Relaxed structures: P-4m2 InGaP2(112) [zincblende (110)] on Ia-3 Lu2O3(110)

3 cells of InGaP2(112) on 2 of Lu2O3(110), with [20-1] along [001]; the film is strained by +4.9% and +4.2% in the plane and −2.5% along its normal. The learned potential PET-MAD placed the film on the substrate, for up to three pairs of terminations. DFT then relaxed up to 6 Å on each side of the interface, with the rest of the substrate held and the rest of the film rigid, and the same atoms of each slab alone.

The interface (33 Ga, 33 In, 80 Lu, 120 O and 66 P atoms), relaxed in r2SCAN+rVV10:
332
Lattice="5.9118 8.3605 0 -11.8235 8.3605 0 0 0 51.84" pbc="T T F"
O -3.636 7.742 6.679
O 5.231 7.742 6.679
O -6.857 9.109 6.678
O 2.011 9.109 6.678
Lu 1.667 4.94 6.751
O -5.064 4.956 6.756
O -0.438 5.33 6.846
O -8.02 13.316 6.756
Lu -1.288 13.3 6.751
O -3.394 13.69 6.846
Lu -7.609 11.172 6.943
Lu 1.258 11.172 6.943
O 1.951 2.932 7.02
Lu -1.708 7.018 6.964
O -1.005 11.293 7.02
Lu -4.664 15.379 6.964
O -2.59 3.157 7.071
Lu -4.771 9.493 7.124
Lu 4.097 9.493 7.124
O -5.546 11.518 7.071
Lu -4.627 6.384 8.257
Lu 4.241 6.384 8.257
O -9.61 8.266 8.288
O -0.742 8.266 8.288
O -6.918 6.172 8.418
O 1.949 6.173 8.418
Lu -1.437 4.136 8.509
Lu -4.393 12.496 8.509
O -0.464 2.188 8.573
Lu -7.423 8.334 8.592
Lu 1.444 8.334 8.592
O -3.42 10.548 8.573
O -2.495 6.112 8.686
O -5.451 14.472 8.686
O -5.255 8.445 8.949
O 3.612 8.445 8.949
Lu -10.188 10.306 8.89
Lu -1.321 10.306 8.89
O -7.92 10.463 8.933
O 0.948 10.463 8.933
O -2.499 3.146 10.299
O -4.913 5.439 10.271
Lu -1.287 7.152 10.251
O -5.455 11.506 10.299
O -7.869 13.799 10.271
Lu -4.243 15.513 10.251
O -0.446 5.077 10.392
O -3.402 13.438 10.392
Lu -1.303 1.327 10.462
Lu -7.19 5.506 10.484
Lu 1.678 5.506 10.484
Lu -4.259 9.687 10.462
O 1.973 3.367 10.552
O -8.06 7.6 10.635
O 0.807 7.6 10.635
O -11.003 9.106 10.648
O -2.136 9.106 10.648
O -0.983 11.727 10.552
Lu -4.619 3.291 10.7
Lu -7.575 11.652 10.7
O -5.079 8.356 11.973
O 3.788 8.356 11.973
Lu -1.674 4.319 12.053
O -2.252 6.504 12.058
Lu -4.63 12.679 12.053
O -5.208 14.865 12.058
O -8.164 10.13 12.208
O 0.703 10.13 12.208
Lu 1.478 2.09 12.293
Lu -4.434 6.27 12.293
Lu 4.434 6.27 12.293
Lu -1.478 10.451 12.293
O -0.704 2.41 12.378
O -3.659 10.771 12.378
O -6.615 6.037 12.528
O 2.252 6.037 12.528
Lu -7.194 8.222 12.533
Lu 1.674 8.222 12.533
O -3.788 4.185 12.613
O -6.744 12.545 12.613
Lu -1.282 0.906 13.863
O 2.123 3.41 13.939
O -0.832 4.946 13.947
Lu -4.238 9.267 13.863
O -0.832 11.77 13.939
O -3.788 13.306 13.947
O -10.852 9.18 14.024
O -1.985 9.18 14.024
Lu -1.674 7.038 14.103
Lu -7.586 11.219 14.103
Lu 1.282 11.219 14.103
Lu -4.63 15.399 14.103
O -8.419 7.459 14.182
O 0.449 7.459 14.182
Lu -7.586 5.364 14.343
Lu 1.282 5.364 14.343
O -3.927 7.134 14.259
O 4.941 7.134 14.259
O -6.361 9.409 14.267
O 2.507 9.409 14.267
O -3.659 4.094 15.593
O -6.615 12.454 15.593
O -0.971 2.046 15.678
Lu 1.282 2.229 15.673
O -3.927 10.406 15.678
Lu -1.674 10.589 15.673
O -6.361 6.411 15.828
O 2.507 6.411 15.828
Lu -1.478 4.18 15.913
Lu -7.39 8.361 15.913
Lu 1.478 8.361 15.913
Lu -4.434 12.541 15.913
O -8.419 10.31 15.998
O 0.449 10.31 15.998
O -1.985 6.315 16.148
O -4.941 14.675 16.148
O 0.704 4.267 16.233
Lu -4.238 6.132 16.153
O -2.252 12.627 16.233
Lu -7.194 14.492 16.153
Lu -4.238 2.997 17.483
Lu -7.194 11.357 17.483
O -8.419 7.312 17.559
O 0.449 7.312 17.559
O -6.361 9.262 17.644
O 2.507 9.262 17.644
O -10.852 9.587 17.567
O -1.985 9.587 17.567
Lu -1.282 1.322 17.723
Lu -7.194 5.503 17.723
Lu 1.674 5.503 17.723
Lu -4.238 9.683 17.723
O -3.927 7.541 17.802
O 4.941 7.541 17.802
O -2.123 3.414 17.879
O -5.079 4.951 17.887
O -5.079 11.775 17.879
O -8.035 13.311 17.887
Lu -10.542 7.454 17.963
Lu -1.674 7.454 17.963
O -2.124 12.481 19.189
O 0.849 4.208 19.253
Lu -7.579 8.513 19.34
Lu 1.254 8.496 19.252
O 0.656 10.684 19.271
O -8.081 10.704 19.387
O -5.217 14.27 19.406
O -2.265 5.98 19.488
Lu -4.436 6.287 19.512
Lu -10.326 10.456 19.517
Lu -7.392 14.615 19.511
O -6.601 6.607 19.574
O 2.241 6.597 19.642
Lu -1.485 10.415 19.571
O -0.681 1.893 19.729
O -9.694 8.375 19.734
Lu -1.264 4.058 19.755
O -0.867 8.322 19.837
Lu -4.242 12.367 19.764
O -3.684 10.159 19.865
Lu -7.182 5.093 21.055
O 5.07 7.606 21.097
O 2.091 9.173 21.072
O -4.942 4.985 21.181
Lu 1.715 5.096 21.171
O -7.891 13.357 21.245
O -3.843 7.567 21.342
Lu 1.334 11.234 21.305
Lu -4.629 15.367 21.279
O -2.492 3.356 21.398
Lu -1.697 7.089 21.411
O -6.715 9.185 21.378
O -3.37 13.575 21.389
O 2.033 2.98 21.477
Lu -7.61 11.231 21.476
O -5.397 11.596 21.523
O -0.449 5.301 21.582
Lu 4.195 9.539 21.55
O -0.934 11.3 21.579
Lu -4.598 9.58 21.778
O -9.492 8.436 22.363
O -6.827 6.445 22.594
O -0.72 8.493 22.617
O -0.499 2.284 22.8
Lu -4.767 6.311 22.823
Lu 4.318 6.528 22.817
Lu 1.515 8.299 22.95
O -5.522 14.353 22.942
O 2.101 6.189 23.044
Lu -4.352 12.685 23.046
Lu -1.347 4.151 23.076
Lu -7.599 8.295 23.17
Lu -10.37 10.13 23.15
O 3.587 8.424 23.276
O 1.256 10.495 23.345
Lu -1.03 10.331 23.436
O -2.738 5.774 23.492
O -3.255 10.618 23.462
O -5.307 8.431 23.697
O -8.269 10.417 23.81
In -3.302 14.57 25.171
P 0.805 3.948 25.252
P -5.415 4.27 25.259
P -4.779 8.377 25.28
Ga 1.761 10.599 25.32
In 1.956 6.154 25.402
P -10.515 8.548 25.42
Ga -3.776 10.568 25.43
P 0.792 8.45 25.546
P -5.169 12.42 25.522
In -3.508 6.023 25.56
Ga -9.152 10.51 25.617
P -2.158 2.208 26.934
In 5.317 8.45 27.051
P -2.035 10.591 27.118
Ga -0.546 4.019 27.225
P 3.872 6.224 27.181
In -6.566 8.293 27.267
Ga -0.652 12.673 27.338
P -8.02 6.198 27.449
P -7.763 10.6 27.425
Ga -6.477 12.636 27.396
P -1.961 6.062 27.465
In -0.775 8.355 27.458
P 0.916 4.224 29.134
In 2.362 10.415 29.131
P -5.002 4.222 29.161
Ga 2.379 6.258 29.161
In -3.597 10.474 29.193
P -4.971 12.678 29.227
Ga -3.586 6.207 29.267
P -4.965 8.245 29.263
P 0.911 8.248 29.344
P -11.025 8.257 29.261
In -9.552 10.374 29.25
Ga -3.599 14.69 29.273
P -7.973 6.328 31.11
P -2.061 6.328 31.11
P 3.85 6.328 31.11
P -2.056 1.96 31.248
In -0.649 4.148 31.181
Ga -6.513 8.323 31.179
Ga -0.601 8.323 31.179
Ga 5.311 8.323 31.179
P -7.968 10.321 31.248
P -2.056 10.321 31.248
In -6.561 12.508 31.181
In -0.649 12.508 31.181
In -3.605 6.21 33.137
In 2.307 6.21 33.137
P -10.929 8.391 33.066
P -5.017 8.391 33.066
P 0.894 8.391 33.066
Ga -9.468 10.386 33.135
Ga -3.557 10.386 33.135
Ga 2.355 10.386 33.135
In -3.605 14.571 33.137
P -5.012 4.023 33.204
P 0.9 4.023 33.204
P -5.012 12.383 33.204
P -2.061 2.093 35.022
P -7.973 10.454 35.022
P -2.061 10.454 35.022
Ga -0.601 4.088 35.091
In -6.561 8.273 35.093
In -0.649 8.273 35.093
In 5.263 8.273 35.093
Ga -6.513 12.449 35.091
Ga -0.601 12.449 35.091
P -7.968 6.086 35.16
P -2.056 6.086 35.16
P 3.856 6.086 35.16
P -5.017 4.156 36.978
P 0.894 4.156 36.978
Ga -3.557 6.151 37.047
Ga 2.355 6.151 37.047
In -9.517 10.336 37.049
In -3.605 10.336 37.049
In 2.307 10.336 37.049
P -5.017 12.517 36.978
Ga -3.557 14.512 37.047
P -10.924 8.149 37.116
P -5.012 8.149 37.116
P 0.9 8.149 37.116
P -7.973 6.219 38.933
P -2.061 6.219 38.933
P 3.85 6.219 38.933
In -0.649 4.038 39.005
Ga -6.513 8.214 39.003
Ga -0.601 8.214 39.003
Ga 5.311 8.214 39.003
In -6.561 12.399 39.005
In -0.649 12.399 39.005
P -2.056 1.851 39.072
P -7.968 10.211 39.072
P -2.056 10.211 39.072
In -3.622 6.123 40.932
In 2.289 6.123 40.932
P -10.97 8.294 40.911
P -5.058 8.294 40.911
P 0.854 8.294 40.911
Ga -9.481 10.279 40.934
Ga -3.569 10.279 40.934
Ga 2.343 10.279 40.934
In -3.623 14.483 40.932
P -5.027 3.926 41.034
P 0.885 3.926 41.034
P -5.027 12.287 41.034
P -2.042 2.003 42.84
P -7.953 10.363 42.84
P -2.042 10.363 42.84
Ga -0.617 4.003 42.949
Ga -6.529 12.364 42.949
Ga -0.617 12.364 42.949
P -7.97 5.989 42.987
P -2.058 5.989 42.987
P 3.853 5.989 42.987
In -6.565 8.169 43.013
In -0.654 8.169 43.013
In 5.258 8.169 43.013
Ga -3.964 6.033 44.378
Ga 1.948 6.033 44.378
In -9.892 10.298 44.448
In -3.98 10.298 44.448
In 1.932 10.298 44.448
Ga -3.964 14.393 44.378
P -5.229 4.111 44.954
P 0.683 4.111 44.954
P -5.229 12.471 44.954
P -10.93 8.039 45.063
P -5.018 8.039 45.063
P 0.894 8.039 45.063

The strained slab of P-4m2 InGaP2(112) [zincblende (110)] alone (33 Ga, 33 In and 66 P atoms), relaxed in r2SCAN+rVV10:
132
Lattice="5.9118 8.3605 0 -11.8235 8.3605 0 0 0 33.6" pbc="T T F"
P -11.009 8.497 6.829
P -5.096 8.497 6.829
P 0.815 8.497 6.829
P -5.317 4.056 6.946
P 0.596 4.055 6.946
P -5.317 12.416 6.947
In -4.077 6.236 7.441
In 1.834 6.235 7.44
In -4.078 14.596 7.441
Ga -9.969 10.496 7.538
Ga -4.057 10.497 7.537
Ga 1.854 10.497 7.537
P -2.133 2.188 8.901
Ga -0.698 4.179 8.945
In -6.644 8.36 8.872
In -0.733 8.36 8.872
In 5.179 8.36 8.872
P -8.045 10.549 8.902
P -2.133 10.549 8.901
Ga -6.61 12.54 8.946
Ga -0.698 12.54 8.945
P -8.038 6.167 9.047
P -2.126 6.167 9.047
P 3.786 6.168 9.047
P -5.108 4.249 10.862
P 0.803 4.249 10.862
P -5.109 12.609 10.862
Ga -3.655 6.254 10.952
Ga 2.256 6.254 10.952
P -11.05 8.235 10.981
P -5.138 8.236 10.981
P 0.773 8.236 10.981
In -9.619 10.411 10.954
In -3.707 10.411 10.953
In 2.205 10.411 10.954
Ga -3.656 14.614 10.952
P -8.06 6.319 12.821
P -2.148 6.319 12.821
P 3.763 6.318 12.821
In -0.736 4.138 12.892
Ga -6.6 8.313 12.89
Ga -0.688 8.313 12.89
Ga 5.224 8.313 12.89
In -6.648 12.498 12.892
In -0.736 12.498 12.892
P -2.143 1.95 12.959
P -8.055 10.311 12.959
P -2.143 10.311 12.959
In -3.692 6.201 14.848
In 2.22 6.201 14.848
P -11.016 8.381 14.777
P -5.104 8.381 14.777
P 0.807 8.381 14.777
Ga -9.555 10.376 14.846
Ga -3.644 10.376 14.846
Ga 2.268 10.376 14.846
In -3.692 14.561 14.848
P -5.099 4.013 14.915
P 0.813 4.013 14.915
P -5.099 12.374 14.915
P -2.148 2.084 16.733
P -8.06 10.444 16.733
P -2.148 10.444 16.733
Ga -0.688 4.079 16.802
In -6.648 8.264 16.804
In -0.736 8.264 16.804
In 5.176 8.264 16.804
Ga -6.6 12.439 16.802
Ga -0.688 12.439 16.802
P -8.055 6.076 16.871
P -2.143 6.076 16.871
P 3.769 6.076 16.871
P -5.104 4.146 18.689
P 0.807 4.146 18.689
P -5.104 12.507 18.689
Ga -3.644 6.141 18.758
Ga 2.268 6.141 18.758
P -11.011 8.139 18.827
P -5.099 8.139 18.827
P 0.813 8.139 18.827
In -9.604 10.326 18.76
In -3.692 10.326 18.76
In 2.22 10.326 18.76
Ga -3.644 14.502 18.758
P -8.06 6.209 20.644
P -2.148 6.209 20.644
P 3.763 6.209 20.644
In -0.736 4.029 20.715
Ga -6.6 8.204 20.713
Ga -0.688 8.204 20.713
Ga 5.224 8.204 20.713
In -6.648 12.389 20.715
In -0.736 12.389 20.715
P -2.143 1.841 20.783
P -8.055 10.202 20.783
P -2.143 10.202 20.783
In -3.71 6.113 22.643
In 2.202 6.113 22.643
P -11.057 8.284 22.622
P -5.145 8.284 22.622
P 0.767 8.284 22.622
Ga -9.568 10.269 22.645
Ga -3.656 10.269 22.645
Ga 2.256 10.269 22.645
In -3.709 14.474 22.643
P -5.114 3.916 22.745
P 0.798 3.916 22.745
P -5.114 12.277 22.745
P -2.129 1.993 24.551
P -8.04 10.353 24.551
P -2.129 10.353 24.551
Ga -0.705 3.994 24.66
P -8.057 5.98 24.698
P -2.145 5.98 24.698
P 3.766 5.98 24.698
In -6.652 8.159 24.723
In -0.741 8.159 24.723
In 5.171 8.159 24.723
Ga -6.616 12.354 24.66
Ga -0.705 12.354 24.66
Ga -4.051 6.023 26.089
Ga 1.861 6.023 26.089
Ga -4.051 14.383 26.089
In -9.979 10.288 26.159
In -4.067 10.288 26.159
In 1.845 10.288 26.159
P -5.316 4.101 26.665
P 0.596 4.101 26.665
P -5.316 12.462 26.665
P -11.017 8.029 26.774
P -5.105 8.029 26.774
P 0.807 8.029 26.774

The interface (33 Ga, 33 In, 80 Lu, 120 O and 66 P atoms), relaxed in r2SCAN+rVV10:
332
Lattice="5.9118 8.3605 0 -11.8235 8.3605 0 0 0 51.84" pbc="T T F"
O 0.826 4.126 6.59
O -2.13 12.486 6.59
O -8.106 10.649 6.674
O 0.762 10.649 6.674
O -2.43 5.718 6.813
O -6.493 6.754 6.831
O 2.374 6.754 6.831
Lu -7.642 8.573 6.82
Lu 1.225 8.573 6.82
O -5.386 14.079 6.813
Lu 1.488 2.146 6.994
Lu -4.407 6.322 7.031
Lu 4.46 6.322 7.031
Lu -1.467 10.507 6.994
O -0.664 1.874 7.182
Lu -1.201 4.028 7.173
O -9.637 8.367 7.214
O -0.769 8.367 7.214
O -3.62 10.235 7.182
Lu -4.157 12.388 7.173
Lu -7.2 5.172 8.262
Lu 1.668 5.172 8.262
O -3.788 7.588 8.544
O 5.08 7.588 8.544
O -4.957 5.049 8.573
Lu -1.661 7.018 8.592
O -6.746 9.131 8.601
O 2.121 9.131 8.601
O -7.913 13.41 8.573
Lu -4.617 15.379 8.592
Lu -7.57 11.251 8.677
Lu 1.298 11.251 8.677
O -2.498 3.281 8.84
O -0.438 5.22 8.829
O -5.454 11.641 8.84
O -3.393 13.58 8.829
Lu -1.642 1.225 8.936
O 1.997 2.998 8.872
Lu -4.598 9.585 8.936
O -0.959 11.359 8.872
O -9.585 8.261 10.192
O -0.718 8.261 10.192
O -6.9 6.208 10.27
O 1.968 6.208 10.27
Lu -4.64 6.411 10.319
Lu 4.228 6.411 10.319
O -0.435 2.232 10.465
Lu -1.466 4.191 10.536
O -3.391 10.593 10.465
Lu -4.421 12.552 10.536
O -2.509 6.129 10.612
Lu -7.395 8.357 10.551
Lu 1.472 8.357 10.551
O -5.465 14.489 10.612
Lu -10.138 10.319 10.764
Lu -1.271 10.319 10.764
O -7.888 10.516 10.771
O 0.979 10.516 10.771
O -5.194 8.432 10.876
O 3.674 8.432 10.876
Lu -10.15 7.177 12.122
Lu -1.282 7.177 12.122
O -2.507 3.132 12.198
O -4.941 5.407 12.206
O -5.463 11.492 12.198
O -7.896 13.767 12.206
O -0.449 5.082 12.283
O -3.405 13.442 12.283
Lu -1.282 1.322 12.362
O 1.985 3.361 12.441
Lu -7.194 5.503 12.362
Lu 1.674 5.503 12.362
Lu -4.238 9.683 12.362
O -0.971 11.721 12.441
O -8.035 7.595 12.518
O 0.832 7.595 12.518
O -10.991 9.131 12.526
O -2.123 9.131 12.526
Lu -4.63 3.274 12.602
Lu -7.586 11.634 12.602
Lu -1.674 4.319 13.932
O -2.252 6.504 13.937
O -5.079 8.356 13.852
O 3.788 8.356 13.852
Lu -4.63 12.679 13.932
O -5.208 14.865 13.937
O -8.164 10.13 14.087
O 0.703 10.13 14.087
Lu 1.478 2.09 14.172
Lu -4.434 6.27 14.172
Lu 4.434 6.27 14.172
Lu -1.478 10.451 14.172
O -0.704 2.41 14.257
O -3.659 10.771 14.257
O -6.615 6.037 14.407
O 2.252 6.037 14.407
Lu -7.194 8.222 14.412
Lu 1.674 8.222 14.412
O -3.788 4.185 14.492
O -6.744 12.545 14.492
Lu -1.282 0.906 15.742
Lu -4.238 9.267 15.742
O 2.123 3.41 15.818
O -0.832 4.946 15.826
O -0.832 11.77 15.818
O -3.788 13.306 15.826
O -10.852 9.18 15.903
O -1.985 9.18 15.903
Lu -1.674 7.038 15.982
Lu -7.586 11.219 15.982
Lu 1.282 11.219 15.982
Lu -4.63 15.399 15.982
O -3.927 7.134 16.138
O 4.941 7.134 16.138
O -8.419 7.459 16.061
O 0.449 7.459 16.061
O -6.361 9.409 16.146
O 2.507 9.409 16.146
Lu -7.586 5.364 16.222
Lu 1.282 5.364 16.222
O -3.659 4.094 17.473
O -6.615 12.454 17.473
O -0.971 2.046 17.558
Lu 1.282 2.229 17.552
O -3.927 10.406 17.558
Lu -1.674 10.589 17.552
O -6.361 6.411 17.707
O 2.507 6.411 17.707
Lu -1.478 4.18 17.793
Lu -7.39 8.361 17.793
Lu 1.478 8.361 17.793
Lu -4.434 12.541 17.793
O -8.419 10.31 17.877
O 0.449 10.31 17.877
Lu -4.238 6.132 18.032
O -1.985 6.315 18.027
Lu -7.194 14.492 18.032
O -4.941 14.675 18.027
O 0.704 4.267 18.112
O -2.252 12.627 18.112
Lu -4.203 2.997 19.359
O -8.417 7.289 19.406
O 0.433 7.3 19.434
O -10.833 9.547 19.444
Lu -7.201 11.379 19.366
O -6.352 9.272 19.477
O 2.522 9.266 19.505
O -2.027 9.607 19.454
Lu -1.273 1.33 19.573
Lu -7.2 5.489 19.585
Lu 1.705 5.492 19.599
Lu -4.259 9.712 19.623
O -2.078 3.468 19.741
O -3.945 7.546 19.706
O 4.975 7.543 19.659
O -8.028 13.341 19.708
O -5.075 4.935 19.764
Lu -1.696 7.494 19.802
O -5.07 11.797 19.841
Lu -4.623 15.788 19.828
Lu -7.536 8.455 21.123
O -8.223 10.598 21.101
O 0.638 10.67 21.087
O -2.231 12.594 21.127
O 1.004 4.123 21.189
Lu 1.267 8.506 21.15
O -2.263 6.043 21.33
Lu -4.454 6.225 21.434
Lu 4.424 6.317 21.438
O -6.595 6.541 21.444
Lu -10.346 10.367 21.423
Lu -1.5 10.505 21.438
O -5.176 14.301 21.422
O 2.264 6.616 21.483
O -0.67 1.949 21.551
Lu -1.229 4.153 21.655
O -9.644 8.295 21.74
O -3.704 10.233 21.744
O -0.874 8.416 21.759
Lu -4.282 12.392 21.841
O -7.933 13.039 22.597
O -6.526 9.244 22.78
O -2.641 3.301 22.869
Lu 1.77 5.121 22.913
O 5.162 7.774 22.926
O 2.209 9.184 22.881
Lu -1.26 13.421 22.931
Lu -1.69 7.096 23.091
O -3.872 7.497 23.106
Lu -7.647 11.064 23.093
Lu 1.23 11.19 23.111
Lu -4.694 15.45 23.125
Lu -1.757 1.319 23.181
O -0.285 5.593 23.201
O -0.937 11.386 23.244
O -4.978 5.03 23.283
Lu -4.632 9.499 23.442
O -3.306 13.629 23.548
O -9.823 10.739 23.562
O -5.503 11.565 23.656
In -4.612 6.39 24.982
P -7.088 7.151 25.152
Ga 1.544 2.566 25.442
P -0.823 3.06 25.403
P 3.008 4.443 25.477
P -2.74 8.656 25.532
In -6.187 12.445 25.547
Ga -2.859 13.841 25.523
P 1.051 9.907 25.616
P -5.026 14.637 25.718
Ga -0.529 8.287 26.108
In 3.469 9.673 26.297
P -2.099 12.128 27.172
Ga -1.473 4.433 27.296
P -3.81 5.219 27.251
In -7.305 8.593 27.271
P -9.809 9.318 27.262
P 0.017 6.411 27.363
Ga -3.354 10.049 27.398
P -5.72 10.706 27.383
In 0.435 11.609 27.397
In 2.559 5.843 27.483
Ga -5.337 15.757 27.673
P 4.129 7.871 27.784
In 1.571 2.42 29.316
P -0.993 3.063 29.271
Ga -4.348 6.562 29.278
P -2.956 8.609 29.295
Ga -6.303 12.103 29.335
In -2.364 13.561 29.313
P -6.704 7.283 29.398
In -0.437 8.012 29.398
P 1.104 10.127 29.434
P -4.891 14.142 29.373
Ga 3.468 9.439 29.496
P -8.662 12.815 29.505
In -1.395 4.533 31.328
P -3.921 5.138 31.257
Ga 2.567 5.882 31.326
P 3.961 7.925 31.257
Ga -7.286 8.669 31.326
In -3.365 10.107 31.328
P -5.892 10.711 31.257
Ga 0.596 11.456 31.326
In -5.336 15.68 31.328
P 0.199 6.589 31.395
P -9.654 9.375 31.395
P -1.772 12.162 31.395
P 3.001 4.45 33.212
P -6.852 7.237 33.212
P 1.031 10.024 33.212
Ga 1.607 2.408 33.282
In -4.325 6.632 33.284
Ga -0.363 7.982 33.282
In 3.557 9.419 33.284
In -6.295 12.206 33.284
Ga -2.334 13.555 33.282
P -0.761 3.114 33.351
P -2.732 8.688 33.351
P -4.702 14.261 33.351
Ga -1.323 4.507 35.237
In 2.598 5.945 35.239
P 0.071 6.549 35.168
In -7.255 8.731 35.239
P -9.782 9.336 35.168
Ga -3.293 10.081 35.237
In 0.627 11.518 35.239
P -1.899 12.123 35.168
Ga -5.264 15.655 35.237
P -3.691 5.213 35.307
P 4.191 8 35.307
P -5.662 10.787 35.307
P -0.888 3.075 37.124
P -2.859 8.649 37.124
P -4.83 14.222 37.124
In 1.638 2.47 37.195
Ga -4.253 6.606 37.193
In -0.332 8.044 37.195
Ga 3.629 9.393 37.193
Ga -6.223 12.18 37.193
In -2.303 13.617 37.195
P -6.621 7.313 37.263
P 1.261 10.099 37.263
P -8.592 12.886 37.263
P -3.819 5.174 39.08
Ga 2.67 5.919 39.149
P 4.064 7.961 39.08
Ga -7.183 8.706 39.149
P -5.789 10.748 39.08
Ga 0.699 11.492 39.149
In -1.292 4.569 39.151
P 0.302 6.625 39.218
P -9.551 9.412 39.218
In -3.263 10.143 39.151
P -1.669 12.199 39.218
In -5.233 15.717 39.151
Ga 1.704 2.455 41.081
P 3.079 4.521 41.058
In -4.248 6.678 41.079
P -6.774 7.307 41.058
Ga -0.266 8.029 41.081
In 3.634 9.465 41.079
P 1.109 10.094 41.058
In -6.219 12.252 41.079
Ga -2.237 13.602 41.081
P -0.675 3.161 41.181
P -2.645 8.734 41.181
P -4.616 14.308 41.181
P 0.163 6.561 42.987
P -9.69 9.348 42.987
P -1.807 12.134 42.987
Ga -1.248 4.551 43.096
P -3.601 5.248 43.133
P 4.281 8.034 43.133
Ga -3.219 10.125 43.096
P -5.572 10.821 43.133
Ga -5.189 15.699 43.096
In 2.695 5.984 43.159
In -7.158 8.77 43.159
In 0.724 11.557 43.159
Ga -4.277 7.03 44.525
Ga 3.606 9.816 44.525
Ga -6.247 12.603 44.525
In 1.549 2.836 44.595
In -0.421 8.41 44.595
In -2.392 13.984 44.595
P -0.916 3.289 45.101
P -2.887 8.863 45.101
P -4.857 14.436 45.101
P -6.519 7.355 45.209
P 1.363 10.142 45.209
P -8.49 12.928 45.209
